Relaxed structures from a DFT study of the W vacancy at the 1/2⟨111⟩ screw dislocation in W (Im-3m)

They can include metastable forms and reference structures, such as a clean host or a free molecule. Learned potentials proposed many of the starting structures, and made any amorphous part.

The defect in the dipole's cell (W692), relaxed in PBEsol with the first 510 atoms held:
692
Lattice="27.0911 -24.573 1.3645 27.0911 24.573 -1.3645 0 0 8.1959" pbc="T T T"
W 27.739 21.22 -1.048
W 14.846 12.286 -0.56
W 38.057 12.286 -0.622
W 18.725 10.058 -0.394
W 34.188 10.056 -0.444
W 18.725 14.513 -0.394
W 34.188 14.516 -0.444
W 18.73 5.598 -0.292
W 22.596 7.825 -0.271
W 30.321 7.82 -0.297
W 26.46 10.053 -0.285
W 22.595 12.285 -0.315
W 30.324 12.285 -0.341
W 26.46 14.517 -0.285
W 22.596 16.746 -0.27
W 30.321 16.75 -0.297
W 30.312 3.35 -0.165
W 26.457 5.587 -0.202
W 26.457 18.983 -0.201
W 30.312 21.222 -0.164
W 18.73 1.13 -0.056
W 9.648 3.382 -0.082
W 22.593 3.359 -0.137
W 44.512 5.593 -0.102
W 26.447 1.117 -0.048
W 26.448 23.455 -0.047
W 40.648 3.377 0.072
W 9.663 7.834 0.073
W 18.719 -3.354 0.215
W 34.16 -3.37 0.227
W 14.889 -1.138 0.218
W 38.027 -1.144 0.23
W 40.638 7.83 0.151
W 47.11 -3.366 0.29
W 13.558 5.616 0.33
W 13.552 10.061 0.293
W 4.501 -1.111 0.377
W 43.255 -1.134 0.372
W 50.966 -1.122 0.412
W 36.764 5.599 0.416
W 36.767 10.057 0.356
W 36.767 14.515 0.355
W 14.84 -5.6 0.491
W 8.349 1.134 0.536
W 47.103 1.11 0.531
W 17.436 7.83 0.506
W 32.897 7.823 0.546
W 17.432 12.285 0.46
W 32.9 12.285 0.502
W 32.897 16.749 0.546
W 38.052 -10.062 0.614
W 38.046 -5.617 0.577
W 21.306 10.056 0.584
W 29.036 10.053 0.603
W 25.172 12.285 0.616
W 21.306 14.514 0.584
W 29.035 14.518 0.603
W 13.577 1.143 0.677
W 36.715 1.137 0.689
W 17.444 3.369 0.681
W 32.885 3.353 0.693
W 21.307 5.595 0.679
W 29.031 5.586 0.688
W 25.172 7.822 0.658
W 25.172 16.748 0.659
W 21.307 18.976 0.68
W 29.031 18.985 0.689
W 10.966 -7.831 0.756
W 41.941 -7.835 0.835
W 10.956 -3.378 0.835
W 25.167 3.355 0.781
W 43.236 3.365 0.773
W 25.166 21.217 0.783
W 21.302 1.125 0.865
W 29.02 1.113 0.852
W 8.365 5.604 0.854
W 43.219 7.826 0.924
W 7.092 -5.594 1.009
W 41.956 -3.383 0.989
W 17.446 -1.116 1.026
W 25.157 -1.118 0.955
W 32.874 -1.131 0.963
W 45.821 -5.601 1.074
W 39.346 1.143 1.141
W 12.257 3.415 1.137
W 39.347 5.603 1.138
W 12.257 7.837 1.137
W 39.348 10.059 1.138
W 49.684 -3.36 1.23
W 7.067 -1.116 1.246
W 17.422 -5.593 1.263
W 36.739 -3.383 1.285
W 45.821 -1.131 1.311
W 16.141 10.059 1.327
W 35.477 12.286 1.317
W 16.141 14.512 1.328
W 36.754 -7.834 1.438
W 13.556 -3.378 1.437
W 3.211 1.126 1.408
W 49.675 1.114 1.422
W 16.149 5.603 1.419
W 35.477 7.826 1.351
W 35.476 16.746 1.351
W 13.547 -12.287 1.528
W 13.547 -7.831 1.515
W 35.459 3.365 1.501
W 20.017 7.828 1.501
W 23.884 10.054 1.53
W 31.611 10.053 1.461
W 20.015 12.285 1.454
W 27.748 12.285 1.518
W 23.884 14.516 1.531
W 31.611 14.518 1.461
W 20.017 16.743 1.502
W 10.935 1.141 1.594
W 41.98 1.137 1.584
W 7.069 3.37 1.591
W 45.81 3.354 1.582
W 23.882 5.591 1.617
W 31.605 5.588 1.551
W 27.747 7.82 1.56
W 27.747 16.75 1.561
W 23.882 18.98 1.618
W 31.605 18.983 1.552
W 40.643 -10.062 1.658
W 40.648 -5.617 1.696
W 16.163 1.133 1.737
W 31.592 1.111 1.744
W 20.019 3.365 1.655
W 27.739 3.351 1.683
W 27.739 21.22 1.684
W 9.673 -5.6 1.781
W 23.876 1.121 1.778
W 27.728 -23.452 1.859
W 44.527 -7.831 1.871
W 20.012 -1.111 1.896
W 27.729 -1.121 1.861
W 35.441 -1.134 1.903
W 10.956 5.617 1.943
W 41.931 5.599 1.859
W 41.928 10.058 1.919
W 44.535 -3.37 2.048
W 40.669 -1.142 2.046
W 5.793 -3.355 2.058
W 16.145 -3.365 2.138
W 9.624 -1.138 2.056
W 38.057 7.83 2.124
W 38.057 12.286 2.11
W 35.455 -5.603 2.22
W 1.929 -1.114 2.218
W 48.393 -1.127 2.232
W 38.048 3.378 2.202
W 14.85 7.834 2.201
W 14.846 12.286 2.172
W 16.128 -7.826 2.288
W 5.783 1.13 2.329
W 52.247 1.117 2.321
W 18.725 10.058 2.338
W 34.188 10.056 2.288
W 18.725 14.513 2.338
W 34.188 14.516 2.288
W 44.537 1.116 2.394
W 14.865 3.382 2.354
W 18.73 5.598 2.44
W 34.182 5.592 2.377
W 30.321 7.82 2.435
W 26.46 10.053 2.447
W 22.595 12.285 2.417
W 30.324 12.285 2.391
W 26.46 14.517 2.447
W 30.321 16.75 2.435
W 39.348 -12.287 2.501
W 12.256 -10.059 2.502
W 39.347 -7.838 2.502
W 12.257 -5.603 2.502
W 39.347 -3.416 2.502
W 12.258 -1.144 2.499
W 26.457 5.587 2.53
W 22.596 7.825 2.461
W 22.596 16.746 2.462
W 26.457 18.983 2.531
W 34.158 1.115 2.613
W 9.648 3.382 2.65
W 22.593 3.359 2.595
W 30.312 3.35 2.567
W 44.512 5.593 2.63
W 30.312 21.222 2.568
W 18.73 1.13 2.676
W 26.447 1.117 2.684
W 26.448 23.455 2.685
W 43.239 -5.604 2.786
W 22.584 -1.114 2.787
W 30.302 -1.126 2.774
W 40.648 3.377 2.804
W 9.663 7.834 2.805
W 8.368 -3.366 2.867
W 18.719 -3.354 2.947
W 40.638 7.83 2.883
W 34.16 -3.37 2.959
W 47.11 -3.366 3.022
W 14.889 -1.138 2.95
W 38.027 -1.144 2.962
W 13.552 10.061 3.025
W 4.501 -1.111 3.109
W 43.255 -1.134 3.104
W 50.966 -1.122 3.144
W 13.558 5.616 3.062
W 36.764 5.599 3.148
W 36.767 10.057 3.088
W 36.767 14.515 3.087
W 14.84 -5.6 3.223
W 17.436 7.83 3.238
W 17.432 12.285 3.192
W 32.9 12.285 3.234
W 38.052 -14.512 3.345
W 14.837 -10.058 3.283
W 38.052 -10.062 3.346
W 38.046 -5.617 3.309
W 8.349 1.134 3.268
W 47.103 1.11 3.263
W 32.897 7.823 3.278
W 21.306 10.056 3.316
W 29.036 10.053 3.335
W 25.172 12.285 3.348
W 21.306 14.514 3.316
W 29.035 14.518 3.335
W 32.897 16.749 3.278
W 13.577 1.143 3.409
W 36.715 1.138 3.421
W 17.444 3.369 3.413
W 32.885 3.353 3.425
W 21.307 5.595 3.411
W 29.031 5.586 3.42
W 25.172 7.822 3.39
W 25.172 16.748 3.391
W 21.307 18.976 3.412
W 29.031 18.985 3.421
W 10.966 -7.831 3.488
W 25.167 3.355 3.513
W 43.236 3.365 3.505
W 25.166 21.217 3.515
W 41.941 -7.835 3.567
W 10.956 -3.378 3.567
W 21.302 1.125 3.597
W 29.02 1.113 3.584
W 8.365 5.604 3.586
W 7.092 -5.594 3.741
W 41.956 -3.383 3.721
W 25.157 -1.118 3.687
W 32.874 -1.131 3.695
W 43.219 7.826 3.656
W 45.821 -5.601 3.806
W 17.446 -1.116 3.758
W 39.346 1.143 3.873
W 12.257 3.415 3.869
W 39.347 5.603 3.87
W 12.257 7.837 3.869
W 39.348 10.059 3.87
W 17.422 -5.593 3.995
W 36.739 -3.383 4.017
W 49.684 -3.36 3.962
W 7.067 -1.116 3.978
W 45.821 -1.131 4.042
W 35.477 12.286 4.049
W 3.211 1.126 4.14
W 35.477 7.826 4.083
W 16.141 10.059 4.059
W 16.141 14.512 4.06
W 35.476 16.746 4.083
W 13.547 -7.831 4.247
W 36.754 -7.834 4.17
W 13.556 -3.378 4.169
W 49.675 1.114 4.154
W 35.459 3.365 4.233
W 16.149 5.603 4.151
W 20.017 7.828 4.233
W 31.611 10.053 4.193
W 20.015 12.285 4.186
W 31.611 14.518 4.193
W 20.017 16.743 4.234
W 13.547 -12.287 4.26
W 10.935 1.141 4.326
W 41.98 1.137 4.316
W 7.069 3.37 4.323
W 45.811 3.354 4.314
W 23.882 5.591 4.349
W 31.605 5.588 4.283
W 27.747 7.82 4.292
W 23.884 10.054 4.262
W 27.748 12.285 4.25
W 23.884 14.516 4.263
W 27.747 16.75 4.293
W 31.605 18.983 4.283
W 40.643 -10.062 4.39
W 40.648 -5.617 4.428
W 20.019 3.365 4.387
W 27.739 3.351 4.415
W 23.882 18.98 4.35
W 27.739 21.22 4.416
W 9.673 -5.6 4.513
W 16.163 1.133 4.469
W 23.876 1.121 4.51
W 31.592 1.111 4.475
W 27.728 -23.452 4.591
W 44.527 -7.831 4.603
W 20.012 -1.111 4.628
W 27.729 -1.121 4.593
W 35.441 -1.134 4.635
W 41.931 5.599 4.591
W 10.956 5.617 4.675
W 41.928 10.058 4.651
W 5.793 -3.355 4.79
W 44.535 -3.37 4.78
W 9.624 -1.138 4.788
W 40.669 -1.142 4.778
W 38.057 12.286 4.842
W 16.145 -3.365 4.87
W 38.048 3.378 4.934
W 14.85 7.834 4.933
W 38.057 7.83 4.856
W 14.846 12.286 4.904
W 16.128 -7.827 5.02
W 35.455 -5.603 4.952
W 1.929 -1.114 4.95
W 48.393 -1.127 4.964
W 34.188 10.056 5.02
W 34.188 14.516 5.02
W 5.783 1.13 5.061
W 44.537 1.116 5.126
W 52.247 1.117 5.053
W 14.865 3.382 5.086
W 34.182 5.592 5.109
W 18.725 10.058 5.07
W 22.595 12.285 5.149
W 30.324 12.285 5.123
W 18.725 14.513 5.07
W 39.348 -12.287 5.233
W 12.256 -10.059 5.234
W 39.347 -7.838 5.234
W 12.257 -5.603 5.234
W 39.347 -3.416 5.234
W 12.258 -1.144 5.231
W 18.73 5.598 5.172
W 22.596 7.825 5.193
W 30.321 7.82 5.167
W 26.46 10.053 5.179
W 26.46 14.517 5.179
W 22.596 16.746 5.194
W 30.321 16.75 5.167
W 34.158 1.115 5.345
W 22.593 3.359 5.327
W 30.312 3.35 5.299
W 26.457 5.587 5.262
W 26.457 18.983 5.263
W 30.312 21.222 5.3
W 18.73 1.13 5.408
W 26.447 1.117 5.416
W 9.648 3.382 5.382
W 44.512 5.593 5.362
W 26.448 23.455 5.417
W 43.239 -5.604 5.518
W 22.584 -1.114 5.519
W 30.302 -1.126 5.506
W 40.648 3.377 5.536
W 9.663 7.834 5.537
W 8.368 -3.366 5.599
W 40.638 7.83 5.615
W 18.719 -3.354 5.679
W 34.16 -3.37 5.691
W 14.889 -1.138 5.682
W 38.027 -1.144 5.694
W 47.11 -3.366 5.754
W 4.501 -1.111 5.841
W 43.255 -1.134 5.836
W 13.558 5.616 5.794
W 13.552 10.061 5.757
W 36.767 10.057 5.819
W 36.767 14.515 5.819
W 50.966 -1.122 5.876
W 36.764 5.599 5.88
W 17.432 12.285 5.924
W 14.837 -10.058 6.015
W 14.84 -5.6 5.955
W 38.046 -5.617 6.041
W 8.349 1.134 6
W 47.103 1.11 5.995
W 17.436 7.83 5.97
W 32.897 7.823 6.01
W 21.306 10.056 6.048
W 32.9 12.285 5.966
W 21.306 14.514 6.048
W 32.897 16.749 6.01
W 38.052 -14.512 6.077
W 38.052 -10.062 6.078
W 13.577 1.143 6.141
W 17.444 3.369 6.145
W 21.307 5.595 6.143
W 25.172 7.822 6.122
W 29.036 10.053 6.067
W 25.172 12.285 6.08
W 29.035 14.518 6.067
W 25.172 16.748 6.123
W 21.307 18.976 6.144
W 10.966 -7.831 6.22
W 36.715 1.138 6.153
W 25.167 3.355 6.245
W 32.885 3.353 6.157
W 43.236 3.365 6.237
W 29.031 5.586 6.152
W 29.031 18.985 6.153
W 25.166 21.217 6.247
W 41.941 -7.835 6.299
W 10.956 -3.378 6.299
W 21.302 1.125 6.329
W 29.02 1.113 6.316
W 8.365 5.604 6.318
W 25.157 -1.118 6.419
W 32.874 -1.131 6.427
W 43.219 7.826 6.388
W 7.092 -5.594 6.473
W 45.821 -5.601 6.538
W 41.956 -3.383 6.453
W 17.446 -1.116 6.49
W 39.346 1.143 6.604
W 12.257 3.415 6.601
W 39.347 5.603 6.602
W 12.257 7.837 6.601
W 39.348 10.059 6.602
W 17.422 -5.593 6.727
W 36.739 -3.383 6.749
W 49.684 -3.36 6.693
W 7.067 -1.116 6.71
W 45.821 -1.131 6.774
W 35.477 7.826 6.815
W 16.141 10.059 6.791
W 35.477 12.286 6.781
W 16.141 14.512 6.792
W 35.476 16.746 6.815
W 36.754 -7.834 6.902
W 13.556 -3.378 6.901
W 3.211 1.126 6.872
W 49.675 1.114 6.886
W 16.149 5.603 6.883
W 31.611 10.053 6.925
W 20.015 12.285 6.918
W 31.611 14.518 6.926
W 13.547 -12.287 6.992
W 13.547 -7.831 6.979
W 41.98 1.137 7.048
W 35.459 3.365 6.965
W 45.81 3.354 7.046
W 31.605 5.588 7.015
W 20.017 7.828 6.965
W 27.747 7.82 7.024
W 23.884 10.054 6.994
W 27.748 12.285 6.982
W 23.884 14.516 6.995
W 20.017 16.743 6.966
W 27.747 16.75 7.025
W 31.605 18.983 7.016
W 40.643 -10.062 7.122
W 10.935 1.141 7.058
W 7.069 3.37 7.055
W 20.019 3.365 7.119
W 27.739 3.351 7.147
W 23.882 5.591 7.081
W 23.882 18.98 7.082
W 9.673 -5.6 7.245
W 40.648 -5.617 7.16
W 16.163 1.133 7.201
W 23.876 1.121 7.242
W 31.592 1.111 7.208
W 27.728 -23.452 7.323
W 44.527 -7.831 7.335
W 27.729 -1.121 7.325
W 41.931 5.599 7.323
W 20.012 -1.111 7.36
W 35.441 -1.134 7.367
W 10.956 5.617 7.407
W 41.928 10.058 7.383
W 5.793 -3.355 7.522
W 44.535 -3.37 7.512
W 9.624 -1.138 7.52
W 40.669 -1.142 7.51
W 16.145 -3.365 7.602
W 38.057 7.83 7.588
W 35.455 -5.603 7.684
W 1.929 -1.114 7.682
W 48.393 -1.127 7.696
W 38.048 3.378 7.666
W 14.85 7.834 7.665
W 16.128 -7.827 7.752
W 5.783 1.13 7.793
W 52.247 1.117 7.785
W 14.865 3.382 7.819
W 34.182 5.592 7.841
W 44.537 1.116 7.858
W 39.348 -12.287 7.966
W 12.256 -10.059 7.966
W 39.347 -7.838 7.966
W 12.257 -5.603 7.966
W 39.347 -3.416 7.966
W 12.258 -1.144 7.963
W 34.158 1.115 8.077
W 43.239 -5.604 8.25
W 30.302 -1.126 8.238
W 8.368 -3.366 8.331
W 22.584 -1.114 8.251
W 14.837 -10.058 8.748
W 38.052 -14.512 8.809
W 4.493 3.367 0.619
W 47.092 5.591 0.723
W 29.01 -3.362 1.045
W 25.147 -18.978 1.107
W 25.147 -5.593 1.108
W 21.294 -3.354 1.072
W 32.872 -18.971 1.199
W 21.287 -16.748 1.202
W 28.997 -16.727 1.186
W 25.154 -14.496 1.199
W 28.982 -12.286 1.232
W 25.155 -10.076 1.199
W 21.287 -7.824 1.203
W 28.997 -7.845 1.186
W 32.872 -5.601 1.2
W 32.873 -14.511 1.3
W 21.302 -12.286 1.255
W 32.873 -10.061 1.3
W 17.418 -14.516 1.351
W 17.419 -10.057 1.351
W 36.755 -12.287 1.467
W 23.866 -21.218 1.955
W 27.719 -18.971 2.023
W 27.719 -5.601 2.024
W 23.866 -3.355 1.956
W 31.584 -3.367 1.985
W 23.86 -16.746 2.072
W 31.58 -16.737 2.139
W 27.702 -14.489 2.119
W 23.886 -12.286 2.132
W 27.702 -10.083 2.119
W 23.86 -7.826 2.073
W 31.58 -7.835 2.14
W 20.001 -5.591 2.088
W 20.002 -14.516 2.179
W 31.583 -12.286 2.18
W 20.002 -10.056 2.179
W 35.46 -14.512 2.311
W 16.129 -12.286 2.322
W 35.461 -10.06 2.311
W 48.384 3.353 2.438
W 26.437 -21.214 2.856
W 26.438 -3.359 2.858
W 22.576 -18.98 2.952
W 30.293 -18.971 2.958
W 26.432 -16.733 2.98
W 22.582 -14.511 3.035
W 22.582 -10.061 3.035
W 26.432 -7.839 2.98
W 22.576 -5.593 2.953
W 30.293 -5.602 2.958
W 18.71 -16.748 3.093
W 34.165 -16.741 3.133
W 30.283 -14.507 3.055
W 18.71 -12.286 3.135
W 30.284 -10.065 3.055
W 18.71 -7.825 3.093
W 34.165 -7.832 3.133
W 34.165 -12.286 3.18
W 4.492 3.368 3.35
W 47.092 5.591 3.455
W 29.01 -21.21 3.775
W 25.149 -18.974 3.838
W 25.149 -5.597 3.839
W 21.293 -3.353 3.803
W 29.01 -3.362 3.776
W 32.872 -18.97 3.93
W 21.29 -16.744 3.934
W 29.005 -16.741 3.915
W 25.158 -14.49 3.911
W 28.979 -12.286 3.944
W 25.159 -10.082 3.911
W 21.29 -7.828 3.934
W 29.006 -7.831 3.915
W 32.872 -5.601 3.931
W 32.87 -14.511 4.031
W 21.285 -12.286 3.986
W 32.87 -10.061 4.031
W 17.419 -14.516 4.082
W 17.419 -10.057 4.082
W 36.757 -12.287 4.198
W 23.866 -21.218 4.687
W 23.866 -3.354 4.687
W 31.583 -3.368 4.716
W 27.721 -18.974 4.754
W 23.868 -16.732 4.802
W 27.706 -14.494 4.832
W 23.88 -12.286 4.844
W 27.706 -10.077 4.832
W 23.868 -7.841 4.803
W 20 -5.59 4.819
W 27.721 -5.598 4.755
W 31.582 -16.74 4.87
W 19.997 -14.516 4.91
W 31.569 -12.286 4.909
W 19.998 -10.056 4.91
W 31.582 -7.832 4.871
W 35.461 -14.512 5.042
W 35.462 -10.061 5.043
W 16.13 -12.286 5.053
W 48.385 3.354 5.17
W 26.437 -21.213 5.588
W 26.438 -3.36 5.59
W 22.576 -18.98 5.68
W 30.294 -18.973 5.692
W 26.435 -16.744 5.713
W 26.435 -7.828 5.714
W 22.576 -5.592 5.681
W 30.295 -5.6 5.693
W 18.71 -16.748 5.825
W 22.57 -14.513 5.769
W 30.291 -14.515 5.789
W 26.432 -12.286 5.751
W 22.57 -10.059 5.769
W 30.292 -10.057 5.789
W 18.71 -7.825 5.825
W 34.165 -16.74 5.865
W 18.708 -12.286 5.87
W 34.166 -12.286 5.909
W 34.165 -7.833 5.865
W 4.492 3.368 6.083
W 47.091 5.591 6.186
W 29.01 -21.21 6.508
W 21.294 -3.354 6.535
W 29.01 -3.363 6.509
W 25.146 -18.978 6.568
W 29.002 -16.735 6.644
W 25.146 -14.511 6.645
W 25.146 -10.06 6.645
W 29.002 -7.837 6.644
W 25.146 -5.594 6.569
W 32.872 -18.97 6.663
W 21.288 -16.749 6.665
W 21.292 -12.286 6.714
W 29.002 -12.286 6.677
W 21.288 -7.823 6.665
W 32.872 -5.602 6.664
W 17.418 -14.516 6.815
W 32.874 -14.51 6.762
W 17.419 -10.057 6.815
W 32.875 -10.063 6.762
W 36.756 -12.287 6.93
W 23.866 -21.218 7.418
W 23.866 -3.354 7.419
W 31.583 -3.368 7.449
W 27.722 -18.975 7.488
W 23.863 -16.74 7.539
W 23.863 -7.832 7.54
W 27.723 -5.597 7.489
W 31.581 -16.742 7.604
W 19.997 -14.515 7.644
W 27.715 -14.511 7.582
W 23.861 -12.286 7.594
W 31.576 -12.286 7.647
W 19.997 -10.058 7.645
W 27.715 -10.061 7.582
W 31.581 -7.83 7.605
W 20 -5.591 7.551
W 35.46 -14.513 7.774
W 16.13 -12.286 7.786
W 35.461 -10.06 7.775
W 48.384 3.353 7.902
W 26.437 -21.213 8.32
W 26.437 -3.36 8.322
W 22.575 -18.982 8.413
W 30.293 -18.971 8.425
W 26.428 -16.744 8.441
W 26.428 -7.828 8.442
W 22.575 -5.59 8.414
W 30.293 -5.602 8.426
W 22.573 -14.519 8.497
W 30.294 -14.509 8.517
W 26.431 -12.286 8.489
W 22.573 -10.053 8.497
W 30.294 -10.062 8.518
W 18.71 -16.748 8.557
W 34.165 -16.74 8.597
W 18.71 -12.286 8.602
W 34.168 -12.286 8.642
W 18.71 -7.825 8.557
W 34.165 -7.832 8.597
W 29.01 -21.211 9.239

The defect in the perfect supercell (W215), relaxed in PBEsol with the first 36 atoms held:
215
Lattice="20.6059 0 -0.9107 11.5908 20.0759 0 0 0 8.1959" pbc="T T T"
W 7.727 8.923 0
W 11.591 11.153 0
W 23.182 13.384 0
W 19.318 15.615 0
W 10.303 8.923 0.911
W 6.439 11.153 0.911
W 18.03 13.384 0.911
W 21.894 15.615 0.911
W 9.015 6.692 1.821
W 9.015 11.153 1.821
W 20.606 13.384 1.821
W 20.606 17.845 1.821
W 7.727 8.923 2.732
W 11.591 11.153 2.732
W 23.182 13.384 2.732
W 19.318 15.615 2.732
W 10.303 8.923 3.643
W 6.439 11.153 3.643
W 18.03 13.384 3.643
W 21.894 15.615 3.643
W 9.015 6.692 4.553
W 9.015 11.153 4.553
W 20.606 13.384 4.553
W 20.606 17.845 4.553
W 7.727 8.923 5.464
W 11.591 11.153 5.464
W 23.182 13.384 5.464
W 19.318 15.615 5.464
W 10.303 8.923 6.375
W 6.439 11.153 6.375
W 18.03 13.384 6.375
W 21.894 15.615 6.375
W 9.015 6.692 7.285
W 9.015 11.153 7.285
W 20.606 13.384 7.285
W 20.606 17.845 7.285
W 20.59 0.028 -0.899
W 24.463 6.685 -0.908
W 7.725 0.001 0
W 15.467 0.01 0
W 3.861 2.231 -0.004
W 11.597 2.231 -0.002
W 7.725 4.46 0.001
W 15.467 4.454 0.001
W 23.17 4.453 0.001
W 11.593 6.691 0
W 19.318 6.673 0
W 15.457 8.917 0.002
W 23.179 8.917 -0.001
W 19.318 11.149 0
W 7.728 13.387 0
W 15.453 13.385 0.001
W 11.589 15.624 0.002
W 27.048 15.621 0.002
W 23.184 17.848 -0.001
W 15.448 17.852 0.002
W 30.909 17.865 0.001
W 2.563 0.008 0.911
W 10.305 0.001 0.91
W 18.045 0.034 0.899
W 6.433 2.23 0.913
W 14.17 2.232 0.916
W 21.863 2.231 0.902
W 18.046 4.435 0.9
W 10.305 4.461 0.91
W 6.437 6.69 0.911
W 14.173 6.685 0.909
W 21.891 6.685 0.916
W 18.032 8.914 0.909
W 14.168 11.153 0.91
W 21.893 11.15 0.911
W 10.303 13.388 0.911
W 25.759 13.387 0.91
W 14.164 15.621 0.909
W 29.623 15.625 0.909
W 18.028 17.847 0.91
W 25.764 17.853 0.909
W 5.144 0.003 1.82
W 12.883 0.003 1.822
W 20.593 0.025 1.812
W 9.016 2.231 1.821
W 16.765 2.232 1.814
W 20.595 4.44 1.814
W 5.144 4.459 1.82
W 12.883 4.459 1.823
W 16.753 6.672 1.813
W 5.15 8.92 1.822
W 12.88 8.922 1.821
W 20.605 8.915 1.822
W 16.743 11.15 1.821
W 24.469 11.152 1.822
W 12.878 13.387 1.822
W 16.74 15.617 1.821
W 24.471 15.617 1.821
W 12.876 17.851 1.827
W 28.343 17.866 1.814
W 7.726 0.001 2.732
W 15.456 0.007 2.733
W 3.842 2.23 2.724
W 11.593 2.231 2.734
W 19.316 2.232 2.728
W 7.726 4.46 2.732
W 15.456 4.456 2.734
W 23.178 4.461 2.734
W 3.86 6.687 2.733
W 11.594 6.69 2.732
W 19.321 6.686 2.734
W 15.457 8.918 2.731
W 23.18 8.919 2.733
W 19.318 11.149 2.732
W 7.728 13.387 2.732
W 15.454 13.386 2.732
W 11.59 15.622 2.732
W 27.048 15.621 2.732
W 15.451 17.849 2.733
W 23.184 17.848 2.732
W 30.911 17.853 2.734
W 2.571 0 3.645
W 10.305 0.001 3.643
W 18.033 0.008 3.634
W 6.435 2.23 3.641
W 14.176 2.232 3.646
W 21.888 2.231 3.633
W 10.304 4.461 3.643
W 18.033 4.454 3.633
W 6.437 6.69 3.643
W 14.171 6.692 3.641
W 21.889 6.68 3.646
W 18.03 8.916 3.641
W 14.168 11.152 3.643
W 21.892 11.15 3.643
W 10.303 13.389 3.643
W 25.759 13.387 3.641
W 14.164 15.618 3.643
W 29.62 15.621 3.64
W 18.028 17.847 3.642
W 25.762 17.848 3.64
W 5.148 0.004 4.551
W 12.882 0.005 4.556
W 20.603 0.008 4.564
W 9.015 2.231 4.553
W 16.748 2.232 4.564
W 5.148 4.457 4.551
W 12.882 4.457 4.556
W 20.604 4.455 4.563
W 16.748 6.681 4.552
W 24.465 6.689 4.557
W 5.15 8.919 4.554
W 12.88 8.92 4.553
W 20.607 8.917 4.557
W 16.743 11.151 4.553
W 24.468 11.151 4.555
W 12.877 13.387 4.554
W 16.741 15.617 4.554
W 24.471 15.618 4.553
W 12.873 17.858 4.555
W 28.338 17.858 4.551
W 7.726 0 5.464
W 15.458 0.001 5.462
W 3.854 2.23 5.462
W 11.595 2.231 5.466
W 19.32 2.231 5.469
W 7.726 4.46 5.464
W 15.459 4.463 5.462
W 11.593 6.69 5.464
W 19.316 6.685 5.462
W 15.457 8.919 5.464
W 23.179 8.916 5.465
W 19.318 11.148 5.464
W 7.729 13.387 5.464
W 15.453 13.386 5.464
W 11.591 15.622 5.467
W 27.047 15.619 5.463
W 15.45 17.846 5.467
W 23.184 17.848 5.464
W 30.906 17.852 5.463
W 2.574 0.006 6.373
W 10.304 0.002 6.375
W 18.042 0.022 6.383
W 6.437 2.23 6.373
W 14.188 2.232 6.383
W 21.872 2.231 6.383
W 18.043 4.438 6.385
W 2.574 4.455 6.374
W 10.304 4.461 6.375
W 6.437 6.69 6.375
W 14.17 6.689 6.374
W 21.884 6.672 6.383
W 18.031 8.916 6.375
W 14.167 11.152 6.375
W 21.893 11.151 6.375
W 10.303 13.388 6.375
W 25.758 13.386 6.375
W 14.164 15.62 6.376
W 29.622 15.622 6.375
W 18.027 17.848 6.374
W 25.761 17.85 6.374
W 5.147 0.002 7.284
W 12.886 0.003 7.287
W 9.014 2.231 7.286
W 16.773 2.231 7.296
W 20.59 4.428 7.298
W 5.148 4.459 7.285
W 12.886 4.459 7.287
W 16.745 6.688 7.281
W 5.15 8.92 7.286
W 12.881 8.921 7.286
W 20.604 8.912 7.288
W 16.743 11.151 7.285
W 24.468 11.15 7.287
W 12.878 13.387 7.286
W 16.741 15.616 7.286
W 24.471 15.618 7.285
W 12.868 17.866 7.294
W 28.336 17.853 7.281
